Relaxed surfaces of MgTiB2O6 (R-3)

Miller indices refer to the conventional cell with roughly a = 4.6 Å, c = 14.5 Å. A slab's termination, or an adsorbate's site, needn't be the most stable one. Unless it was free, the lattice is the bulk crystal's, which may come from another functional.

A (01-12) slab (6 B, 3 Mg, 18 O and 3 Ti atoms), relaxed in r2SCAN+U:
30
Lattice="4.6502 0 0 0 5.5589 0 0 0 27.375" pbc="T T F"
O 1.149 4.499 8.652
B 4.483 4.481 8.993
O 3.666 0.038 9.182
O 3.839 3.318 9.361
Ti 2.332 4.43 10.078
Mg 4.596 1.63 10.227
O 1.696 2.656 10.794
O 0.856 5.434 11.003
O 3.316 4.878 11.822
B 2.31 2.137 11.921
B 0.033 4.846 11.939
O 3.684 2.115 11.994
O 1.572 1.602 12.95
O 0.638 4.22 13.009
Ti 0 2.503 13.687
Mg 2.325 5.283 13.687
O 4.012 0.786 14.366
O 3.078 3.405 14.425
B 4.617 0.161 15.436
O 0.966 2.891 15.381
B 2.341 2.87 15.454
O 1.334 0.129 15.553
O 3.794 5.132 16.372
O 2.955 2.35 16.581
Mg 0.055 3.376 17.148
Ti 2.318 0.577 17.297
O 0.811 1.689 18.014
O 0.984 4.968 18.193
B 0.167 0.525 18.382
O 3.501 0.508 18.723

A (10-14) slab (8 B, 4 Mg, 24 O and 4 Ti atoms), relaxed in r2SCAN+U:
40
Lattice="4.6502 0 0 0 7.2475 0 0 0 24.5338" pbc="T T F"
O 4.002 6.391 7.402
O 0.884 2.854 7.491
B 4.621 0.099 8.053
O 1.391 0.225 8.092
O 3.326 3.608 8.079
B 0.044 3.68 8.176
Mg 2.428 5.586 8.242
Ti 2.254 1.927 8.375
O 3.918 1.041 8.863
O 0.64 4.591 9.068
O 1.681 2.205 10.127
O 3.079 5.816 10.207
Mg 4.607 1.236 10.886
B 2.34 3.14 10.931
O 3.705 3.163 10.916
Ti 0.025 4.9 10.867
O 0.954 6.631 10.892
B 2.329 6.676 10.98
O 1.595 3.993 11.688
O 2.947 0.345 11.786
O 4.028 5.199 12.748
O 0.73 1.55 12.846
O 3.27 2.381 13.618
B 4.636 2.404 13.602
Mg 2.368 4.307 13.647
B 4.646 6.116 13.554
O 1.371 6.161 13.642
Ti 2.3 0.644 13.667
O 3.896 6.976 14.327
O 0.644 3.339 14.407
O 1.685 0.953 15.465
O 3.058 4.503 15.671
Ti 0.071 3.617 16.159
Mg 4.547 7.205 16.291
B 2.281 1.864 16.358
O 0.935 5.319 16.442
O 3.65 1.936 16.455
B 2.354 5.445 16.481
O 1.441 2.69 17.042
O 2.973 6.4 17.132

A (10-17) slab (24 B, 12 Mg, 72 O and 12 Ti atoms), relaxed in r2SCAN+U:
120
Lattice="9.3004 0 0 -2.3251 10.5827 0 0 0 25.8626" pbc="T T F"
O 0.9 0.535 7.388
O 5.6 0.57 7.363
O 7.981 1.321 7.623
O 3.359 1.233 7.729
B 0.045 1.48 7.813
B 4.677 1.479 7.804
Mg 7.03 2.972 7.887
O 1.624 7.579 8.201
O 6.281 7.588 8.206
O 5.18 2.678 8.347
O 0.424 2.644 8.457
Ti 4.559 10.401 8.495
Ti -0.05 10.494 8.478
B 6.938 8.65 8.628
O 3.685 8.737 8.649
O -0.957 8.759 8.644
B 2.253 8.633 8.66
O 7.749 4.293 9.084
O 3.118 4.282 9.226
O 6.235 9.765 9.196
Mg 0.068 7.091 9.295
Mg 4.736 7.06 9.303
O 1.597 9.725 9.262
O 0.958 5.198 9.64
O 5.608 5.17 9.62
B 2.331 5.292 9.692
B 6.976 5.274 9.674
O 1.675 0.675 10.083
O 6.321 0.664 10.06
Ti 0.087 3.509 10.061
Ti 4.561 3.535 10.077
O 7.615 6.32 10.296
O 2.96 6.366 10.294
B 2.335 1.791 10.579
O 3.698 1.82 10.563
B 6.973 1.79 10.609
O 8.33 1.82 10.568
O 1.596 2.828 11.081
O 6.224 2.829 11.053
O 0.738 7.767 11.127
O 5.397 7.769 11.114
Mg 2.283 10.538 11.088
Mg 6.936 10.559 11.081
O -1.383 8.746 11.563
O 3.275 8.742 11.572
B -0.011 8.802 11.63
B 4.647 8.799 11.629
O -0.626 4.245 11.812
O 4.018 4.255 11.844
Ti 6.997 7.048 12.006
Ti 2.337 7.05 12.007
O 5.272 9.905 12.148
O 0.614 9.905 12.159
B -0.003 5.316 12.399
B 4.648 5.332 12.421
O 1.377 5.39 12.446
O 6.024 5.396 12.451
O 0.746 0.816 12.897
O 5.395 0.801 12.883
Mg 6.978 3.572 12.888
Mg 2.322 3.58 12.975
O -0.746 6.335 12.966
O 3.906 6.351 12.98
O 3.276 1.756 13.411
B 4.652 1.82 13.442
O 7.924 1.761 13.417
B 0.003 1.836 13.464
O 1.703 7.829 13.714
O 6.361 7.829 13.704
Ti 2.304 0.104 13.857
Ti 6.963 0.101 13.856
O 5.282 2.897 14.019
O 0.626 2.907 14.051
B 2.329 8.936 14.234
B 6.986 8.932 14.232
O -0.943 8.988 14.3
O 3.7 8.992 14.291
O 1.578 9.966 14.749
O 6.237 9.967 14.736
O 3.076 4.322 14.809
O 7.704 4.324 14.781
Mg 0.039 7.175 14.781
Mg 4.692 7.196 14.775
O 0.97 5.332 15.295
O 5.602 5.332 15.299
B 2.327 5.362 15.254
B 6.965 5.36 15.284
O 1.685 0.832 15.566
O 6.341 0.786 15.569
Ti -0.087 3.643 15.802
Ti 4.74 3.617 15.785
O 2.979 6.488 15.803
O 7.625 6.477 15.78
B 2.324 1.877 16.189
B 6.969 1.859 16.17
O 3.692 1.981 16.243
O 8.342 1.953 16.223
Mg 4.564 0.092 16.559
Mg 9.233 0.061 16.567
O 6.183 2.87 16.637
O 5.378 8.009 16.601
O 0.74 7.97 16.667
O 1.552 2.858 16.779
O -1.368 8.975 17.219
O 3.29 8.997 17.213
B 0.037 9.085 17.235
B 4.722 9.101 17.202
O -0.424 4.507 17.406
Ti 7.026 7.241 17.385
Ti 2.416 7.333 17.368
O 4.121 4.474 17.516
O 0.694 10.146 17.656
O 5.351 10.156 17.662
Mg 2.271 4.18 17.976
B -0.045 5.672 18.05
B 4.623 5.673 18.059
O 5.941 5.919 18.134
O 1.32 5.831 18.24
O -0.9 6.617 18.475
O 3.7 6.582 18.499

A (2-1-16) slab (14 B, 7 Mg, 42 O and 7 Ti atoms), relaxed in r2SCAN+U:
70
Lattice="7.2475 0 0 -2.9837 7.4813 0 0 0 28.3872" pbc="T T F"
O 2.649 6.901 8.584
B 2.14 5.635 8.776
O 0.744 5.709 8.915
O 4.643 1.735 8.953
O 2.952 4.575 9.012
Ti 3.809 0.115 9.307
O 2.014 0.773 9.26
Mg 0.048 0.152 9.429
O 0.759 2.77 9.509
B 1.835 2.103 9.832
B 5.428 2.208 9.96
O 5.386 3.521 10.347
O 6.205 1.288 10.653
Mg 0.092 4.233 10.703
Ti 3.615 4.265 10.719
O 4.6 6.062 10.654
O 2.774 2.496 10.808
O 0.947 7.369 11.148
O 1.885 5.184 11.288
B -1.829 6.463 11.688
B 1.862 6.464 11.723
O 1.092 0.308 12.092
O -0.913 5.597 12.229
O 0.28 2.928 12.402
Mg 2.971 1.207 12.522
Ti 6.597 1.22 12.544
O 3.915 4.257 12.736
O 2.718 6.933 12.673
O 4.87 2.082 12.86
B 4.818 3.396 13.292
B 1.132 3.348 13.394
O 2.048 2.453 13.907
O 1.08 4.629 13.88
O 0.298 7.258 14.08
Ti -0.64 5.526 14.194
Mg 2.984 5.526 14.194
O 5.669 3.794 14.307
O -0.344 1.117 14.48
O -2.36 6.422 14.508
B 0.571 0.222 14.993
B 4.133 0.174 15.095
O 4.081 1.488 15.527
O 3.249 4.118 15.714
O 2.053 6.794 15.651
Ti 2.354 2.35 15.843
Mg 5.98 2.363 15.865
O 1.424 0.642 15.985
O -0.367 5.455 16.158
O 0.612 3.262 16.296
B 0.549 4.588 16.699
B 4.106 4.588 16.664
O 4.082 5.867 17.099
O 5.02 3.682 17.24
O 6.177 1.074 17.579
O 2.746 2.282 17.734
O 1.367 4.989 17.733
Mg -1.372 6.818 17.684
Ti 2.352 6.787 17.668
O 3.565 0.049 18.04
B 3.523 1.362 18.427
B -0.132 1.467 18.556
O 0.945 0.8 18.878
Mg 1.656 3.418 18.958
O -0.311 2.797 19.127
Ti 5.142 3.455 19.08
O 4.308 1.835 19.434
O 3.015 6.476 19.375
O -2.025 5.342 19.472
B 3.828 5.416 19.611
O 3.319 4.15 19.803
